Relaxed structures from a DFT study of these cases, among others:
- the reaction Zr(NMe2)* + F* + HNMe2(g) → Zr(NMe2)2* + HF(g) at a top Zr atom (originally bonded to 6 F) on β-ZrF4(100)
- the reaction Zr(NMe2)2* + 2 F* → Zr vacancy + ZrF2(NMe2)2(g) at a top Zr atom (originally bonded to 6 F) on β-ZrF4(100)
- the reaction Zr* + 4 F* → Zr vacancy + ZrF4(g) at a top Zr atom (originally bonded to 6 F) on β-ZrF4(100)
- the reaction Zr* + 4 F* + 2 HNMe2(g) → Zr vacancy + ZrF2(NMe2)2(g) + 2 HF(g) at a top Zr atom (originally bonded to 6 F) on β-ZrF4(100)
- the etch reaction ZrF4(s) + 2 HNMe2(g) → ZrF2(NMe2)2(g) + 2 HF(g) of bulk ZrF4 (C2/c)
- the reaction Zr(NMe2)* + F* + Ga(NMe2)3(g) → Zr(NMe2)2* + GaF(NMe2)2(g) at a top Zr atom (originally bonded to 6 F) on β-ZrF4(100)
- the reaction Zr* + 4 F* + 2 Ga(NMe2)3(g) → Zr vacancy + ZrF2(NMe2)2(g) + 2 GaF(NMe2)2(g) at a top Zr atom (originally bonded to 6 F) on β-ZrF4(100)
- a top Zr atom (originally bonded to 6 F) carrying 1 NMe2 (the surface has 1 F fewer) on β-ZrF4(100)

They can include metastable forms and reference structures, such as a clean host or a free molecule. Learned potentials proposed many of the starting structures, and made any amorphous part.

A slab (C4F126H12N2Zr32), relaxed in r2SCAN+rVV10 with the first 54 atoms held:
176
Lattice="12.5928 0 0 3.1541 12.1914 0 0 0 32.5" pbc="T T F"
F 8.293 0.229 6.013
F 3.203 1.425 6
F 3.574 6.325 6.014
F 11.076 7.521 6
F 10.513 4.226 6.604
F 6.764 6.041 6.618
F 5.794 10.322 6.604
F 14.638 12.137 6.618
F 1.495 4.386 6.896
F 9.369 10.482 6.896
F 5.878 0.895 7.079
F 13.751 6.991 7.079
F 4.005 3.724 7.285
F 11.879 9.819 7.285
Zr 4.113 1.719 7.613
Zr 2.83 5.574 7.57
Zr 11.987 7.815 7.613
Zr 10.704 11.67 7.57
F 10.845 2.102 8.087
F 6.126 8.197 8.088
F 8.74 5.354 8.188
F 4.021 11.45 8.188
F 11.486 5.972 8.32
F 6.767 12.068 8.32
F 4.787 5.819 8.4
F 12.66 11.915 8.4
Zr 11.532 0.152 8.48
Zr 10.416 4.125 8.471
Zr 6.812 6.248 8.48
Zr 5.697 10.221 8.471
F 7.436 0.999 9.049
F 2.662 2.151 9
F 2.717 7.094 9.049
F 10.536 8.247 9.001
F 0.376 1.393 9.327
F 5.309 2.244 9.284
F 8.855 3.015 9.265
F 12.305 3.808 9.312
F 6.688 4.335 9.289
F 8.249 7.488 9.327
F 13.182 8.34 9.285
F 4.135 9.111 9.265
F 7.586 9.904 9.312
F 14.561 10.431 9.289
F 2.225 4.56 9.396
F 10.1 10.656 9.396
F 10.72 0.757 10.428
Zr 7.088 2.545 10.386
Zr 1.327 2.974 10.4
F 10.132 5.055 10.414
F 6.001 6.853 10.428
Zr 2.369 8.641 10.386
Zr 9.201 9.069 10.4
F 5.413 11.15 10.414
F 8.029 4.066 11.443
F 6.203 0.958 11.453
F 1.826 1.189 11.451
F 8.638 1.65 11.485
F 3.107 3.327 11.47
F 13.39 4.638 11.546
F 14.097 7.062 11.462
F 9.708 7.297 11.46
F 3.928 7.732 11.491
F 10.973 9.448 11.479
F 13.494 9.591 11.528
F 3.311 10.137 11.482
F 8.677 10.749 11.532
F 12.278 2.458 11.561
F 5.627 3.464 11.572
F 7.565 8.558 11.568
Zr 9.382 5.394 12.335
F 12.209 0.085 12.367
Zr 10.613 1.467 12.361
F 10.294 3.495 12.394
F 7.497 6.207 12.364
Zr 5.879 7.557 12.375
F 5.575 9.578 12.381
Zr 4.662 11.481 12.355
F 12.964 11.785 12.738
F 5.106 5.678 12.779
F 11.384 5.709 12.761
F 6.67 11.775 12.778
F 2.702 5.196 13.071
F 10.563 11.265 13.15
F 4.587 1.779 13.193
Zr 4.272 3.809 13.168
Zr 13.401 5.981 13.179
F 12.517 7.895 13.152
Zr 12.197 9.913 13.151
Zr 8.681 12.082 13.154
F 1.493 0.645 13.965
F 6.893 1.253 13.977
F 9.286 1.785 13.955
F 2.601 2.866 13.997
F 8.57 4.331 13.974
F 9.359 6.722 13.998
F 4.565 7.886 13.996
F 10.537 8.896 13.968
F 14.161 9.724 14.025
F 8.359 10.138 13.994
F 11.798 1.856 14.074
F 6.183 3.644 14.094
F 13.069 4.088 14.067
F 2.174 7.294 14.082
F 7.088 7.977 14.095
F 3.982 10.414 14.077
F 4.866 0.147 15.126
Zr 7.821 2.726 15.092
F 4.096 4.605 15.109
F 12.663 6.316 15.103
Zr 8.888 8.438 15.088
F 12.097 10.647 15.072
Zr 0.943 2.28 15.17
Zr 3.098 8.84 15.172
F 9.584 3.253 16.023
F 2.732 1.506 16.122
F 9.845 10.029 16.13
F 8.26 0.972 16.195
F 6.079 2.241 16.224
F 10.445 7.557 16.228
F 4.953 9.069 16.242
F 0.334 0.729 16.329
F 1.856 3.855 16.29
F 8.024 6.912 16.296
F 3.487 7.043 16.299
F 13.906 8.336 16.251
F 12.102 3.079 16.431
F 7.384 4.281 16.461
F 7.56 9.316 16.463
F 2.809 10.333 16.519
Zr 4.541 1.156 17.027
Zr 3.291 5.112 17.045
Zr 12.334 7.208 17.043
Zr 11.308 11.243 17.039
F 11.436 5.35 17.169
F 5.351 5.574 17.176
F 6.527 11.544 17.236
F 13.281 11.65 17.182
F 4.109 3.197 17.402
F 14.043 6.037 17.405
F 11.907 9.257 17.378
F 9.363 12.129 17.352
Zr 10.58 3.532 17.91
Zr 7.26 5.75 17.85
Zr 6.12 9.684 17.878
H 0.961 2.523 18.246
F 9.188 5.34 18.172
Zr 15.294 11.866 18.21
F 11.161 1.577 18.254
F 6.506 7.662 18.298
F 8.863 2.849 18.476
F 4.323 10.176 18.535
H 14.258 9.252 18.746
F 4.441 1.084 18.908
F 3.418 5.254 18.921
F 12.201 7.192 18.924
F 11.266 11.31 18.923
C 1.301 2.097 19.189
N 0.965 0.687 19.285
H 2.384 2.25 19.263
F 7.091 9.971 19.473
F 11.346 4.026 19.569
F 6.82 5.2 19.591
C 13.993 9.673 19.724
H 12.909 9.577 19.843
N 14.426 11.054 19.817
H 0.838 2.676 19.999
H 2.661 0.138 20.429
C 1.567 0.136 20.497
H 14.483 9.054 20.487
H 4.385 11.308 20.676
H 11.285 0.511 21.106
C 14.084 11.671 21.081
H 12.997 11.678 21.222
H 1.293 0.742 21.371
H 14.533 11.126 21.922

A slab (C4F126H12N2Zr32), relaxed in r2SCAN+rVV10 with the first 54 atoms held:
176
Lattice="12.5928 0 0 3.1541 12.1914 0 0 0 32.5" pbc="T T F"
F 8.293 0.229 6.013
F 3.203 1.425 6
F 3.574 6.325 6.014
F 11.076 7.521 6
F 10.513 4.226 6.604
F 6.764 6.041 6.618
F 5.794 10.322 6.604
F 14.638 12.137 6.618
F 1.495 4.386 6.896
F 9.369 10.482 6.896
F 5.878 0.895 7.079
F 13.751 6.991 7.079
F 4.005 3.724 7.285
F 11.879 9.819 7.285
Zr 4.113 1.719 7.613
Zr 2.83 5.574 7.57
Zr 11.987 7.815 7.613
Zr 10.704 11.67 7.57
F 10.845 2.102 8.087
F 6.126 8.197 8.088
F 8.74 5.354 8.188
F 4.021 11.45 8.188
F 11.486 5.972 8.32
F 6.767 12.068 8.32
F 4.787 5.819 8.4
F 12.66 11.915 8.4
Zr 11.532 0.152 8.48
Zr 10.416 4.125 8.471
Zr 6.812 6.248 8.48
Zr 5.697 10.221 8.471
F 7.436 0.999 9.049
F 2.662 2.151 9
F 2.717 7.094 9.049
F 10.536 8.247 9.001
F 0.376 1.393 9.327
F 5.309 2.244 9.284
F 8.855 3.015 9.265
F 12.305 3.808 9.312
F 6.688 4.335 9.289
F 8.249 7.488 9.327
F 13.182 8.34 9.285
F 4.135 9.111 9.265
F 7.586 9.904 9.312
F 14.561 10.431 9.289
F 2.225 4.56 9.396
F 10.1 10.656 9.396
F 10.72 0.757 10.428
Zr 7.088 2.545 10.386
Zr 1.327 2.974 10.4
F 10.132 5.055 10.414
F 6.001 6.853 10.428
Zr 2.369 8.641 10.386
Zr 9.201 9.069 10.4
F 5.413 11.15 10.414
F 6.207 0.952 11.437
F 14.094 7.045 11.44
F 9.708 7.289 11.443
F 1.829 1.191 11.455
F 8.64 1.645 11.491
F 3.094 3.333 11.494
F 8.028 4.058 11.454
F 13.388 4.635 11.546
F 3.922 7.742 11.488
F 10.95 9.442 11.52
F 13.491 9.579 11.547
F 3.309 10.154 11.458
F 8.673 10.747 11.534
F 12.281 2.459 11.567
F 5.625 3.469 11.564
F 7.562 8.559 11.562
Zr 9.381 5.392 12.336
Zr 4.663 11.483 12.348
F 12.211 0.097 12.372
Zr 10.61 1.465 12.367
F 10.288 3.486 12.386
F 7.495 6.198 12.362
Zr 5.883 7.56 12.369
F 5.572 9.583 12.386
F 5.091 5.682 12.749
F 12.959 11.783 12.746
F 11.386 5.676 12.765
F 6.669 11.775 12.793
F 2.688 5.175 13.112
F 12.479 7.881 13.112
F 4.602 1.786 13.168
Zr 4.295 3.816 13.177
Zr 13.398 5.987 13.156
Zr 12.185 9.913 13.183
F 10.564 11.263 13.166
Zr 8.691 12.087 13.151
F 6.927 1.284 13.935
F 1.497 0.647 13.981
F 9.316 1.795 13.982
F 8.602 4.346 14.006
F 9.393 6.768 13.955
F 2.174 7.333 13.996
F 4.568 7.882 13.977
F 8.382 10.115 14.007
F 3.893 10.425 14.014
F 11.813 1.858 14.095
F 2.654 2.846 14.058
F 6.204 3.663 14.088
F 13.086 4.059 14.078
F 7.08 7.96 14.072
F 10.598 8.931 14.125
F 14.092 9.729 14.054
F 4.927 0.17 15.095
Zr 7.831 2.733 15.117
F 4.136 4.638 15.107
F 12.679 6.311 15.073
Zr 8.847 8.404 15.126
Zr 3.09 8.825 15.14
F 12.083 10.75 15.127
Zr 0.97 2.292 15.157
F 9.597 3.236 16.087
F 4.875 9.278 16.108
F 8.265 0.948 16.199
F 2.662 1.447 16.198
F 6.077 2.197 16.191
F 8.049 6.752 16.183
F 3.497 7.057 16.235
F 13.899 8.287 16.207
F 9.735 10.046 16.236
F 0.283 0.705 16.332
F 1.873 3.852 16.305
F 10.414 7.566 16.3
F 12.146 3.002 16.522
F 7.349 4.227 16.51
F 7.452 9.122 16.457
F 15.208 10.328 16.472
Zr 4.517 1.123 17.039
Zr 3.329 5.135 17.047
Zr 12.337 7.199 17.029
Zr 11.211 11.241 17.042
F 11.462 5.345 17.117
F 6.867 11.426 17.122
F 5.365 5.71 17.22
F 4.131 3.214 17.331
F 11.943 9.296 17.316
F 14.065 6.041 17.396
F 13.252 11.773 17.395
F 6.246 0.018 17.468
Zr 7.298 5.746 17.891
Zr 6.008 9.627 17.918
Zr 10.678 3.5 17.961
Zr 15.218 11.799 18.007
F 4.627 11.245 18.074
F 9.195 5.209 18.214
H 1.025 2.254 18.376
F 6.972 7.665 18.435
F 9.062 2.598 18.504
F 4.527 8.616 18.603
F 4.213 1.14 18.9
N 11.643 1.629 18.914
F 3.399 5.175 18.927
F 12.233 7.251 18.909
F 11.241 11.235 18.935
H 13.218 10.034 19.217
C 13.057 1.924 19.252
F 11.382 4.299 19.545
F 6.774 4.958 19.519
F 6.827 10.152 19.542
H 0.983 1.047 19.678
N 15.152 10.755 19.713
H 9.95 0.925 19.997
H 13.122 2.708 20.012
C 13.965 9.956 20.004
H 14.242 8.901 20.104
C 10.901 1.416 20.194
H 4.472 11.142 20.52
H 10.706 2.37 20.691
C 3.561 10.589 20.749
H 11.488 0.794 20.873
H 3.826 9.533 20.863
H 13.491 10.281 20.937
H 3.175 10.946 21.712

A slab (C4F126H12N2Zr32), relaxed in r2SCAN+rVV10 with the first 54 atoms held:
176
Lattice="12.5928 0 0 3.1541 12.1914 0 0 0 32.5" pbc="T T F"
F 8.293 0.229 6.013
F 3.203 1.425 6
F 3.574 6.325 6.014
F 11.076 7.521 6
F 10.513 4.226 6.604
F 6.764 6.041 6.618
F 5.794 10.322 6.604
F 14.638 12.137 6.618
F 1.495 4.386 6.896
F 9.369 10.482 6.896
F 5.878 0.895 7.079
F 13.751 6.991 7.079
F 4.005 3.724 7.285
F 11.879 9.819 7.285
Zr 4.113 1.719 7.613
Zr 2.83 5.574 7.57
Zr 11.987 7.815 7.613
Zr 10.704 11.67 7.57
F 10.845 2.102 8.087
F 6.126 8.197 8.088
F 8.74 5.354 8.188
F 4.021 11.45 8.188
F 11.486 5.972 8.32
F 6.767 12.068 8.32
F 4.787 5.819 8.4
F 12.66 11.915 8.4
Zr 11.532 0.152 8.48
Zr 10.416 4.125 8.471
Zr 6.812 6.248 8.48
Zr 5.697 10.221 8.471
F 7.436 0.999 9.049
F 2.662 2.151 9
F 2.717 7.094 9.049
F 10.536 8.247 9.001
F 0.376 1.393 9.327
F 5.309 2.244 9.284
F 8.855 3.015 9.265
F 12.305 3.808 9.312
F 6.688 4.335 9.289
F 8.249 7.488 9.327
F 13.182 8.34 9.285
F 4.135 9.111 9.265
F 7.586 9.904 9.312
F 14.561 10.431 9.289
F 2.225 4.56 9.396
F 10.1 10.656 9.396
F 10.72 0.757 10.428
Zr 7.088 2.545 10.386
Zr 1.327 2.974 10.4
F 10.132 5.055 10.414
F 6.001 6.853 10.428
Zr 2.369 8.641 10.386
Zr 9.201 9.069 10.4
F 5.413 11.15 10.414
F 6.191 0.951 11.425
F 9.716 7.282 11.447
F 1.831 1.196 11.451
F 8.636 1.642 11.505
F 3.105 3.334 11.472
F 5.616 3.468 11.544
F 8.027 4.047 11.485
F 14.09 7.061 11.457
F 3.924 7.736 11.478
F 10.952 9.447 11.505
F 13.484 9.591 11.533
F 3.308 10.146 11.465
F 8.665 10.745 11.529
F 12.277 2.46 11.555
F 13.404 4.641 11.551
F 7.579 8.546 11.576
Zr 9.391 5.394 12.347
Zr 4.66 11.482 12.338
F 12.206 0.091 12.358
Zr 10.61 1.466 12.365
F 10.292 3.489 12.381
F 7.504 6.189 12.379
Zr 5.886 7.562 12.376
F 5.585 9.582 12.358
F 5.104 5.682 12.746
F 11.395 5.686 12.778
F 6.664 11.78 12.782
F 12.948 11.801 12.772
Zr 4.287 3.82 13.148
F 2.712 5.206 13.089
F 12.487 7.886 13.144
Zr 8.677 12.069 13.145
F 4.602 1.786 13.19
Zr 13.413 6.002 13.18
Zr 12.192 9.909 13.175
F 10.553 11.257 13.175
F 6.923 1.292 13.864
F 1.495 0.658 13.96
F 9.335 1.833 14.023
F 2.637 2.869 14.001
F 6.223 3.674 14.023
F 9.392 6.743 13.974
F 4.56 7.896 13.955
F 10.552 8.906 14.048
F 14.14 9.741 14.015
F 8.359 10.103 14.005
F 3.96 10.443 14.018
F 11.825 1.875 14.05
F 13.104 4.099 14.054
F 8.672 4.321 14.081
F 2.154 7.331 14.06
F 7.085 7.945 14.102
F 4.934 0.124 15.1
Zr 0.983 2.299 15.123
Zr 7.76 2.707 15.063
F 4.149 4.616 15.095
F 12.667 6.321 15.138
Zr 8.869 8.413 15.134
F 12.08 10.625 15.107
Zr 3.126 8.885 15.17
F 8.177 0.896 16.112
F 2.702 1.466 16.125
F 6.033 2.178 16.144
F 4.945 9.198 16.121
F 8.122 6.734 16.215
F 3.477 7.053 16.215
F 13.924 8.391 16.248
F 9.791 10.005 16.218
F 12.037 3.214 16.284
F 1.856 3.858 16.29
F 10.49 7.536 16.278
F 0.267 0.87 16.354
F 9.368 3.057 16.411
F 7.249 4.267 16.393
F 2.757 10.398 16.45
F 7.496 9.127 16.509
Zr 4.502 1.077 17.048
Zr 3.325 5.131 17.024
Zr 12.405 7.296 17.049
Zr 11.282 11.241 17.056
F 5.354 5.772 17.196
F 6.703 11.456 17.219
F 13.262 11.672 17.181
F 4.129 3.212 17.314
F 11.539 5.399 17.345
F 14.083 6.066 17.388
F 11.92 9.286 17.424
F 9.381 12.159 17.437
Zr 10.741 3.61 17.829
Zr 7.249 5.722 17.844
Zr 6.019 9.51 17.983
F 10.898 1.647 18.137
F 9.136 4.946 18.145
Zr 15.269 11.954 18.203
H 13.157 2.873 18.277
F 4.448 10.767 18.289
F 7.206 7.592 18.509
F 4.744 8.204 18.589
H 14.418 9.316 18.663
F 4.362 1.19 18.923
F 3.411 5.166 18.902
F 12.315 7.247 18.937
F 11.318 11.377 18.942
H 2.098 2.575 19.058
C 1.013 2.435 19.179
N 0.67 1.042 19.324
F 6.784 4.772 19.405
F 6.902 10.057 19.566
F 10.943 3.821 19.692
C 14.138 9.675 19.662
H 13.067 9.495 19.799
N 14.467 11.081 19.811
H 13.299 3.035 20.045
H 2.503 0.52 20.262
C 1.425 0.487 20.449
H 14.692 9.061 20.382
H 4.297 11.644 20.637
C 14.102 11.6 21.112
H 11.224 0.459 21.189
H 13.02 11.51 21.269
H 1.222 1.063 21.362
H 14.605 11.044 21.914

A slab (C4F126H12N2Zr32), relaxed in r2SCAN+rVV10 with the first 54 atoms held:
176
Lattice="12.5928 0 0 3.1541 12.1914 0 0 0 32.5" pbc="T T F"
F 8.293 0.229 6.013
F 3.203 1.425 6
F 3.574 6.325 6.014
F 11.076 7.521 6
F 10.513 4.226 6.604
F 6.764 6.041 6.618
F 5.794 10.322 6.604
F 14.638 12.137 6.618
F 1.495 4.386 6.896
F 9.369 10.482 6.896
F 5.878 0.895 7.079
F 13.751 6.991 7.079
F 4.005 3.724 7.285
F 11.879 9.819 7.285
Zr 4.113 1.719 7.613
Zr 2.83 5.574 7.57
Zr 11.987 7.815 7.613
Zr 10.704 11.67 7.57
F 10.845 2.102 8.087
F 6.126 8.197 8.088
F 8.74 5.354 8.188
F 4.021 11.45 8.188
F 11.486 5.972 8.32
F 6.767 12.068 8.32
F 4.787 5.819 8.4
F 12.66 11.915 8.4
Zr 11.532 0.152 8.48
Zr 10.416 4.125 8.471
Zr 6.812 6.248 8.48
Zr 5.697 10.221 8.471
F 7.436 0.999 9.049
F 2.662 2.151 9
F 2.717 7.094 9.049
F 10.536 8.247 9.001
F 0.376 1.393 9.327
F 5.309 2.244 9.284
F 8.855 3.015 9.265
F 12.305 3.808 9.312
F 6.688 4.335 9.289
F 8.249 7.488 9.327
F 13.182 8.34 9.285
F 4.135 9.111 9.265
F 7.586 9.904 9.312
F 14.561 10.431 9.289
F 2.225 4.56 9.396
F 10.1 10.656 9.396
F 10.72 0.757 10.428
Zr 7.088 2.545 10.386
Zr 1.327 2.974 10.4
F 10.132 5.055 10.414
F 6.001 6.853 10.428
Zr 2.369 8.641 10.386
Zr 9.201 9.069 10.4
F 5.413 11.15 10.414
F 9.711 7.291 11.447
F 6.204 0.96 11.454
F 1.828 1.191 11.459
F 8.64 1.642 11.492
F 3.113 3.326 11.456
F 5.622 3.472 11.548
F 8.025 4.053 11.472
F 14.101 7.066 11.478
F 3.925 7.74 11.484
F 10.969 9.449 11.482
F 13.486 9.589 11.526
F 3.304 10.151 11.468
F 8.679 10.744 11.545
F 12.284 2.454 11.565
F 13.394 4.638 11.551
F 7.566 8.553 11.56
Zr 9.386 5.393 12.338
Zr 4.662 11.482 12.347
F 12.209 0.094 12.382
Zr 10.61 1.466 12.369
F 10.297 3.488 12.371
F 7.498 6.197 12.379
Zr 5.882 7.561 12.37
F 5.574 9.581 12.364
F 5.102 5.684 12.752
F 11.392 5.693 12.755
F 6.666 11.785 12.786
F 12.966 11.785 12.764
Zr 4.285 3.816 13.144
F 2.704 5.195 13.058
F 4.604 1.788 13.195
Zr 13.401 5.983 13.186
F 12.51 7.886 13.157
Zr 12.186 9.905 13.155
F 10.567 11.271 13.164
Zr 8.683 12.079 13.167
F 1.485 0.635 13.987
F 6.896 1.267 13.972
F 9.303 1.806 13.983
F 2.608 2.848 13.957
F 6.225 3.664 14.048
F 8.675 4.323 14.041
F 9.379 6.737 13.964
F 4.541 7.884 13.974
F 10.525 8.905 13.977
F 14.162 9.697 14
F 8.351 10.147 14.023
F 3.968 10.42 14.039
F 11.815 1.89 14.084
F 13.093 4.1 14.076
F 2.152 7.253 14.149
F 7.071 8.01 14.063
F 4.877 0.16 15.133
Zr 0.988 2.295 15.144
Zr 7.804 2.742 15.101
F 4.121 4.594 15.069
F 12.584 6.314 15.115
Zr 8.864 8.41 15.11
F 12.105 10.611 15.09
Zr 3.106 8.855 15.161
F 2.723 1.468 16.117
F 7.967 6.826 16.138
F 9.829 10.03 16.139
F 8.206 0.926 16.176
F 6.071 2.249 16.227
F 9.543 3.032 16.247
F 10.448 7.572 16.225
F 4.951 9.18 16.166
F 1.93 3.835 16.256
F 3.515 7.112 16.336
F 13.897 8.386 16.258
F 0.266 0.853 16.386
F 12.147 3.244 16.41
F 7.433 4.305 16.416
F 2.788 10.392 16.449
F 7.574 9.244 16.536
Zr 4.532 1.144 17.042
Zr 3.367 5.136 17.029
Zr 12.352 7.256 17.031
Zr 11.28 11.231 17.032
F 5.38 5.559 17.126
F 13.271 11.633 17.177
F 11.266 5.45 17.297
F 14.033 6.011 17.272
F 6.564 11.517 17.259
F 4.108 3.186 17.4
F 11.885 9.259 17.429
F 9.349 12.126 17.38
Zr 10.751 3.565 17.882
Zr 7.351 5.788 17.934
Zr 6.082 9.638 17.892
F 10.974 1.599 18.237
H 0.921 2.564 18.19
F 6.196 7.641 18.22
Zr 15.266 11.839 18.194
F 8.952 4.346 18.399
F 4.26 10.216 18.487
F 8.69 6.949 18.652
H 14.213 9.395 18.701
F 4.435 1.097 18.926
F 3.358 5.265 18.905
F 12.397 7.195 18.915
F 11.288 11.395 18.917
C 1.287 2.129 19.12
H 2.377 2.24 19.13
N 0.895 0.739 19.247
F 6.577 5.058 19.494
F 6.955 9.945 19.535
F 11.406 3.912 19.618
C 13.964 9.776 19.703
H 12.883 9.671 19.828
N 14.402 11.152 19.849
H 0.901 2.732 19.951
H 2.6 0.182 20.37
H 14.471 9.121 20.423
C 1.508 0.192 20.457
H 4.322 11.368 20.65
C 14.075 11.73 21.13
H 11.288 0.564 21.181
H 1.253 0.808 21.329
H 12.989 11.74 21.281
H 14.523 11.156 21.951
